Relaxed structures: I4/mmm SnF4(001) on Pm-3m SrTiO3(100)

1 cell of SnF4(001) on 1 of SrTiO3(100), with [010] along [010]; the film is strained by −4.0% and −4.0% in the plane and +0.4% along its normal. The learned potential PET-MAD placed the film on the substrate, for up to three pairs of terminations. DFT then relaxed up to 6 Å on each side of the interface, with the rest of the substrate held and the rest of the film rigid, and the same atoms of each slab alone.

The strained slab of I4/mmm SnF4(001) alone (20 F and 5 Sn atoms), relaxed in r2SCAN+rVV10:
25
Lattice="3.902 0 0 0 3.902 0 0 0 33.6" pbc="T T F"
F 3.885 3.901 7.237
F 1.935 0.005 9.086
F 3.897 1.95 9.085
Sn 3.885 3.901 9.116
F 3.889 0.001 11.016
F 1.943 1.956 11.083
F 1.944 0.005 12.982
Sn 1.946 1.956 12.984
F 3.897 1.957 12.983
F 3.898 0.005 14.889
F 1.943 1.956 14.895
F 1.946 0.006 16.801
Sn 3.897 0.005 16.801
F 3.895 1.956 16.799
F 3.894 0.004 18.712
F 1.948 1.956 18.707
F 1.944 0.005 20.617
Sn 1.946 1.956 20.619
F 3.897 1.957 20.618
F 1.946 1.958 22.521
F 3.888 0.005 22.625
F 1.932 0.013 24.546
F 0.009 1.949 24.549
Sn 3.883 3.899 24.526
F 3.864 3.896 26.41

The interface (20 F, 15 O, 5 Sn, 5 Sr and 5 Ti atoms), relaxed in r2SCAN+rVV10:
50
Lattice="3.902 0 0 0 3.902 0 0 0 51.84" pbc="T T F"
O 1.948 1.948 6.55
Sr 0.004 0.002 6.759
O 3.901 1.949 8.496
Ti 1.952 1.952 8.451
O 1.95 3.9 8.495
Sr 0.002 0.001 10.504
O 1.95 1.949 10.462
O 1.951 0 12.397
O 0 1.951 12.397
Ti 1.951 1.951 12.397
Sr 0 0 14.348
O 1.951 1.951 14.348
O 1.951 0 16.299
O 0 1.951 16.299
Ti 1.951 1.951 16.299
Sr 0 0 18.25
O 1.951 1.951 18.25
O 0.011 1.94 20.189
Ti 1.927 1.973 20.181
O 1.963 3.892 20.189
O 1.964 1.939 22.142
Sr 3.879 0.022 22.211
O 0.027 1.937 24.035
Ti 1.898 2.004 24.007
O 1.966 3.876 24.034
F 1.99 1.916 26.211
F 0.04 1.913 27.967
F 2.004 3.869 27.967
Sn 1.989 1.919 28.126
F 1.999 1.917 30.024
F 0.038 3.87 29.982
F 0.038 1.92 31.902
Sn 0.04 3.871 31.905
F 1.991 3.872 31.904
F 1.992 1.92 33.81
F 0.037 3.87 33.816
F 0.04 1.921 35.722
Sn 1.991 1.92 35.722
F 1.989 3.871 35.72
F 1.988 1.919 37.633
F 0.042 3.871 37.628
F 0.038 1.92 39.538
Sn 0.04 3.871 39.54
F 1.991 3.872 39.539
F 0.04 3.873 41.442
F 1.982 1.92 41.546
Sn 1.977 1.912 43.447
F 0.026 1.927 43.467
F 2.005 3.864 43.469
F 1.958 1.909 45.331
